Relaxed point defects in Bi6MoO12 (R-3)

Each is one defect in a periodic cell, named by the atoms that it adds and removes. Nearby atoms may have rearranged, and its site needn't be the most stable one. Unless it was free, the lattice is the bulk crystal's, which may come from another functional.

One interstitial Zn atom (Bi24Mo4O48Zn, charge +2), loosely relaxed in r2SCAN:
77
Lattice="-5.2037 9.0131 0 5.2037 9.0131 0 0 6.0087 -12.4721" pbc="T T T"
Bi 0.79 9.811 -12.39
Bi -2.249 12.392 -12.397
Bi 1.492 13.756 -12.388
O -1.258 10.5 -11.893
O 1.887 11.638 -11.894
O -0.637 13.807 -11.94
O 3.626 15.348 -11.462
O -4.083 16.139 -11.462
O 0.463 22.41 -11.487
O -1.111 16.894 -10.475
O 1.566 17.622 -10.478
O -0.43 19.625 -10.433
O 1.26 13.525 -9.856
O 0.683 10.127 -9.813
O -1.935 12.317 -9.838
Bi 2.257 11.599 -9.477
Bi -4.442 12.65 -9.475
Bi 2.857 15.456 -9.454
Bi 1.613 7.791 -9.432
Bi -1.485 10.223 -9.447
Bi -0.802 14.152 -9.427
Mo 0.012 17.987 -9.353
O -0.551 7.655 -8.904
O 4.026 13.641 -8.895
O -3.432 14.638 -8.921
O 0.437 16.49 -8.303
O -1.531 18.395 -8.284
O 1.147 19.158 -8.325
Zn 0.047 5.953 -7.808
O -1.143 10.901 -7.309
O 1.492 11.646 -7.333
O -0.465 13.601 -7.299
O 1.205 7.35 -6.755
O 0.571 4.272 -6.708
O -1.703 6.322 -6.698
Mo 0.003 11.995 -6.269
Bi -0.75 8.256 -6.178
Bi 2.958 9.347 -6.168
Bi -3.711 10.743 -6.188
Bi -2.789 14.469 -6.163
Bi 0.805 15.811 -6.159
Bi 3.616 13.164 -6.146
O -3.233 8.645 -5.786
O 4.524 10.831 -5.777
O -1.245 16.461 -5.784
O -1.638 12.469 -5.173
O 1.108 13.203 -5.168
O 0.372 10.525 -5.123
O -0.431 7.53 -4.159
O -1.106 4.781 -4.137
O 1.595 5.582 -4.144
O 3.316 9.317 -3.696
O -3.942 10.45 -3.712
O 0.645 16.169 -3.718
Bi -2.938 8.575 -3.246
Bi 4.428 11.134 -3.23
Bi -1.485 16.223 -3.198
Mo 0.021 5.979 -3.068
Bi 0.774 9.829 -3.004
Bi -2.271 12.408 -3.037
Bi 1.491 13.756 -3.034
O -1.272 10.494 -2.594
O 1.927 11.643 -2.642
O -0.653 13.827 -2.621
O 0.482 4.455 -2.004
O -1.527 6.333 -2.016
O 1.111 7.142 -2.026
O -0.452 1.477 -1.125
O 4.114 7.804 -1.121
O -3.65 8.612 -1.141
O 0.654 10.145 -0.547
O -1.938 12.34 -0.494
O 1.264 13.474 -0.534
Bi -1.497 10.232 -0.13
Bi 2.269 11.584 -0.123
Bi -0.774 14.165 -0.106
Mo 0.019 17.991 -0.076

One interstitial Zn atom (Bi24Mo4O48Zn), loosely relaxed in r2SCAN:
77
Lattice="-5.2037 9.0131 0 5.2037 9.0131 0 0 6.0087 -12.4721" pbc="T T T"
Bi 0.651 9.778 -12.403
Bi -2.361 12.415 -12.305
Bi 1.37 13.791 -12.345
O 1.469 11.668 -11.94
O -0.757 13.919 -11.907
O -1.404 10.434 -11.842
O 3.848 15.281 -11.352
O -4.004 16.236 -11.402
O -4.439 13.437 -11.267
Zn 3.985 13.28 -11.042
O -0.438 19.248 -10.514
O 1.629 17.49 -10.421
O -1.124 16.618 -10.34
O 0.641 10.066 -9.903
O -1.92 12.357 -9.888
O 1.276 13.586 -9.876
Bi 2.235 11.656 -9.693
Bi -1.502 10.215 -9.476
Bi -0.765 14.3 -9.399
Mo 0.036 17.95 -9.309
Bi 1.582 7.832 -9.231
Bi 2.975 15.537 -9.197
Bi -4.186 12.864 -9.122
O 4.12 13.639 -8.928
O -0.587 7.886 -8.801
O -3.17 14.704 -8.742
O 0.537 16.297 -8.279
O 1.102 19.025 -8.267
O -1.491 18.194 -8.188
O -1.153 10.886 -7.314
O 1.482 11.686 -7.318
O -0.509 13.606 -7.228
O 3.308 15.405 -6.792
O 1.329 7.554 -6.719
O -4.536 13.233 -6.688
Bi -0.732 8.227 -6.322
Mo 0.019 12.014 -6.305
Bi 3.732 13.282 -6.35
Bi -2.89 14.62 -6.217
Bi 2.947 9.383 -6.097
Bi -3.614 10.795 -6.08
Bi 0.816 15.797 -6.142
O -3.226 8.647 -5.677
O 4.545 10.91 -5.689
O -1.21 16.54 -5.619
O -1.766 12.336 -5.171
O 0.417 10.512 -5.133
O 0.998 13.216 -5.122
O -1.156 4.751 -4.246
O 1.498 5.712 -4.17
O -0.59 7.526 -4.225
O -3.907 10.535 -3.745
O 3.332 9.366 -3.623
O 0.712 16.185 -3.589
Bi 4.41 11.281 -3.376
Bi -2.832 8.585 -3.284
Bi -1.409 16.286 -3.166
Mo -0.06 6.017 -3.065
Bi -2.309 12.428 -3.095
Bi 1.51 13.763 -3.055
Bi 0.744 9.888 -3.019
O 1.952 11.65 -2.665
O -0.649 13.81 -2.656
O -1.281 10.572 -2.611
O 0.287 4.444 -2.07
O -1.626 6.414 -2.082
O 1.017 7.125 -1.999
O -0.349 1.549 -1.145
O -3.47 8.701 -1.048
O -0.846 16.846 -1.049
O 0.596 10.231 -0.547
O 1.273 13.447 -0.483
O -2.143 12.347 -0.35
Mo -5.031 9.172 -0.141
Bi 2.245 11.578 -0.06
Bi -0.816 14.038 -0.149
Bi -1.548 10.228 -0.014

One interstitial Zn atom (Bi24Mo4O48Zn, charge +1, atomic moments summing to 0.8 μB), loosely relaxed in r2SCAN:
77
Lattice="-5.2037 9.0131 0 5.2037 9.0131 0 0 6.0087 -12.4721" pbc="T T T"
Bi 0.753 9.823 -12.429
Bi -2.237 12.425 -12.386
Bi 1.488 13.813 -12.409
Mo -5.158 15.075 -12.439
O 1.875 11.688 -11.955
O -0.642 13.87 -12.034
O -1.291 10.515 -11.944
O 3.704 15.517 -11.412
O -4.041 16.257 -11.442
O 0.504 22.606 -11.38
O 1.566 17.571 -10.5
O -1.104 16.705 -10.435
O -0.561 19.379 -10.406
O -1.887 12.408 -9.883
O 1.281 13.655 -9.901
O 0.611 10.237 -9.803
Bi 2.164 11.727 -9.53
Mo 0.08 17.805 -9.506
Bi -1.502 10.317 -9.434
Bi -0.797 14.262 -9.385
Bi -4.381 12.972 -9.253
Bi 2.975 15.52 -9.302
Bi 1.536 7.861 -9.227
O 4.024 13.731 -8.879
O -0.637 7.937 -8.772
O -3.224 14.743 -8.827
O 0.46 16.386 -8.309
O 0.978 19.099 -8.264
O -1.697 18.172 -8.158
Zn -0.814 19.91 -7.889
O 1.367 11.842 -7.396
O -1.197 10.924 -7.292
O -0.585 13.725 -7.245
O 1.296 7.517 -6.776
O -4.56 13.177 -6.755
O 3.286 15.407 -6.738
Bi -0.774 8.198 -6.362
Bi 3.722 13.323 -6.348
Bi -2.882 14.544 -6.281
Mo -0.04 12.064 -6.227
Bi -3.583 10.715 -6.077
Bi 0.773 15.764 -6.124
Bi 2.851 9.209 -6.006
O -0.616 19.696 -5.889
O -3.221 8.613 -5.713
O -1.296 16.402 -5.608
O -1.688 12.459 -5.159
O 0.405 10.642 -5.112
O 1 13.315 -5.136
O -1.071 4.857 -4.216
O -0.408 7.524 -4.221
O 1.604 5.617 -4.142
O -3.91 10.482 -3.722
O 3.352 9.337 -3.596
O 0.668 16.148 -3.618
Bi -2.909 8.57 -3.223
Bi 4.461 11.191 -3.202
Mo 0.014 6.021 -3.144
Bi -1.483 16.234 -3.117
Bi 0.756 9.836 -2.986
Bi -2.302 12.469 -3.035
Bi 1.493 13.813 -3.018
O -1.286 10.524 -2.581
O 1.959 11.659 -2.605
O -0.65 13.845 -2.534
O 0.48 4.439 -2.046
O -1.539 6.335 -2.029
O 1.096 7.205 -2.038
O -0.473 1.656 -1.109
O 4.192 7.897 -1.061
O -3.604 8.786 -1.128
O 0.655 10.17 -0.605
O -1.953 12.346 -0.489
O 1.255 13.468 -0.511
Bi -1.558 10.197 -0.18
Bi 2.336 11.586 -0.244
Bi -0.781 14.111 -0.054
